Relaxed crystal structures

RbCu2F5 (C2/c), relaxed in r2SCAN:
{"group": "I2/a", "cell": {"a": 6.339, "b": 10.407, "c": 7.093, "beta": 95.99}, "sites": [["Rb", "4e", 0.25, 0.6269, 0], ["Cu", "4a", 0, 0, 0], ["Cu", "4d", 0.25, 0.25, 0.25], ["F", "4e", 0.25, 0.3209, 0], ["F", "8f", -0.0492, 0.1419, 0.1481], ["F", "8f", 1.0845, 0.1038, 0.8036]]}

RbCuCrF6 (C2), relaxed in r2SCAN:
{"group": "C2", "cell": {"a": 9.932, "b": 10.523, "c": 6.962, "beta": 132.37}, "sites": [["Rb", "2a", 0, 0, 0], ["Rb", "2b", 0, 0.2667, 0.5], ["Cu", "4c", 0.0001, 0.6645, 0.253], ["Cr", "4c", 0.2494, 0.9182, 0.7481], ["F", "2a", 0, 0.366, 0], ["F", "2a", 0, 0.7291, 0], ["F", "2b", 0, 0.5927, 0.5], ["F", "2b", 0, 0.9741, 0.5], ["F", "4c", 0.1979, 0.788, 0.8812], ["F", "4c", 0.2071, 0.5508, 0.3908], ["F", "4c", 0.2137, 0.8082, 0.5034], ["F", "4c", 0.2209, 0.5318, 0.0165]]}

Rb2CuMgF6 (Pmmm), relaxed in r2SCAN:
{"group": "Pmmm", "cell": {"a": 8.082, "b": 8.194, "c": 8.253}, "sites": [["Rb", "8A", 0.2503, 0.2485, 0.2471], ["Cu", "1a", 0, 0, 0], ["Cu", "1b", 0.5, 0, 0], ["Cu", "1e", 0, 0.5, 0], ["Cu", "1g", 0, 0.5, 0.5], ["Mg", "1c", 0, 0, 0.5], ["Mg", "1d", 0.5, 0, 0.5], ["Mg", "1f", 0.5, 0.5, 0], ["Mg", "1h", 0.5, 0.5, 0.5], ["F", "2i", 0.2676, 0, 0], ["F", "2j", 0.247, 0, 0.5], ["F", "2k", 0.2479, 0.5, 0], ["F", "2l", 0.2415, 0.5, 0.5], ["F", "2m", 0, 0.2274, 0], ["F", "2n", 0, 0.2589, 0.5], ["F", "2o", 0.5, 0.2602, 0], ["F", "2p", 0.5, 0.2539, 0.5], ["F", "2q", 0, 0, 0.2566], ["F", "2r", 0, 0.5, 0.2286], ["F", "2s", 0.5, 0, 0.2613], ["F", "2t", 0.5, 0.5, 0.2531]]}

RbAgCuF5 (C2/c), relaxed in r2SCAN:
{"group": "I2/a", "cell": {"a": 6.347, "b": 10.65, "c": 7.402, "beta": 101.33}, "sites": [["Rb", "4e", 0.25, 0.6108, 0], ["Ag", "4a", 0, 0, 0], ["Cu", "4d", 0.25, 0.25, 0.25], ["F", "4e", 0.25, 0.3023, 0], ["F", "8f", 0.9746, 0.1781, 0.1713], ["F", "8f", 0.1262, 0.086, 0.7797]]}

RbAgCuF6 (C2/c), relaxed in r2SCAN:
{"group": "I2/a", "cell": {"a": 7.396, "b": 10.067, "c": 7.42, "beta": 93.51}, "sites": [["Rb", "4e", 0.25, 0.6598, 0], ["Cu", "4a", 0, 0, 0], ["Ag", "4d", 0.25, 0.25, 0.25], ["F", "4e", 0.25, 1.0249, 0], ["F", "4e", 0.25, 0.3419, 0], ["F", "8f", 0.0028, 0.1366, 0.1768], ["F", "8f", -0.0307, 0.1279, 0.8203]]}

Rb2Cu3ScF12 (P1), relaxed in r2SCAN:
{"group": "P1", "cell": {"a": 7.003, "b": 7.425, "c": 10.094, "alpha": 92.52, "beta": 90.87, "gamma": 92.16}, "sites": [["Rb", "1a", 0, 0, 0], ["Rb", "1a", 0.015, 0.483, 0.7745], ["Rb", "1a", 0.4874, 0.4926, 0.5074], ["Rb", "1a", 0.5091, 0.9936, 0.233], ["Cu", "1a", 0.0032, 0.7492, 0.3745], ["Cu", "1a", 0.1992, 0.9848, 0.6532], ["Cu", "1a", 0.3099, 0.4981, 0.1457], ["Cu", "1a", 0.4982, 0.742, 0.8787], ["Cu", "1a", 0.5014, 0.2478, 0.8805], ["Cu", "1a", 0.799, 0.5078, 0.1093], ["Sc", "1a", 0.0051, 0.2517, 0.3742], ["Sc", "1a", 0.6942, 0.9935, 0.611], ["F", "1a", 0.0636, 0.4899, 0.0642], ["F", "1a", 0.0774, 0.9916, 0.339], ["F", "1a", 0.1241, 0.7755, 0.5444], ["F", "1a", 0.1376, 0.2622, 0.5483], ["F", "1a", 0.2416, 0.6707, 0.2882], ["F", "1a", 0.2495, 0.3153, 0.2819], ["F", "1a", 0.258, 0.7996, 0.8065], ["F", "1a", 0.267, 0.1663, 0.7873], ["F", "1a", 0.3583, 0.2737, 0.0349], ["F", "1a", 0.3784, 0.7088, 0.0449], ["F", "1a", 0.4229, 0.0055, 0.549], ["F", "1a", 0.4395, 0.4921, 0.8243], ["F", "1a", 0.5599, 0.9958, 0.9255], ["F", "1a", 0.5654, 0.4996, 0.2061], ["F", "1a", 0.6122, 0.7716, 0.7061], ["F", "1a", 0.6458, 0.2229, 0.7217], ["F", "1a", 0.7373, 0.3256, 0.972], ["F", "1a", 0.7406, 0.6892, 0.9492], ["F", "1a", 0.7462, 0.8226, 0.46], ["F", "1a", 0.7605, 0.1772, 0.4724], ["F", "1a", 0.8487, 0.2303, 0.2105], ["F", "1a", 0.8678, 0.7267, 0.2093], ["F", "1a", 0.9234, 0.5073, 0.411], ["F", "1a", 0.9407, 0.9942, 0.7144]]}

Rb2Cu3AlF12 (C2), relaxed in r2SCAN:
{"group": "C2", "cell": {"a": 10.116, "b": 10.248, "c": 9.801, "beta": 88.53}, "sites": [["Rb", "2a", 0, 0.615, 0], ["Rb", "2b", 0, 0.1309, 0.5], ["Rb", "4c", 0.2511, 0.3771, 0.2527], ["Al", "4c", 0.118, 0.0038, 0.1325], ["Cu", "4c", 0.8706, 0.2505, 0.1147], ["Cu", "4c", 0.3682, -0.0162, 0.3808], ["Cu", "4c", 0.62, 0.2353, 0.3655], ["F", "2a", 0, 0.9638, 0], ["F", "2b", 0, 0.4191, 0.5], ["F", "4c", 0.2297, 0.0495, 0.2664], ["F", "2a", 0, 0.3298, 0], ["F", "2b", 0, 0.8015, 0.5], ["F", "4c", 0.2339, 0.6725, 0.2247], ["F", "4c", 0.8149, 0.1433, 0.9638], ["F", "4c", 0.9469, 0.8673, 0.7672], ["F", "4c", 0.0044, 0.1047, 0.7886], ["F", "4c", 0.7642, 0.9037, 0.9539], ["F", "4c", 0.3039, 0.0955, 0.52], ["F", "4c", 0.437, 0.8646, 0.2521], ["F", "4c", 0.4833, 0.116, 0.2996], ["F", "4c", 0.2523, 0.8477, 0.4511]]}
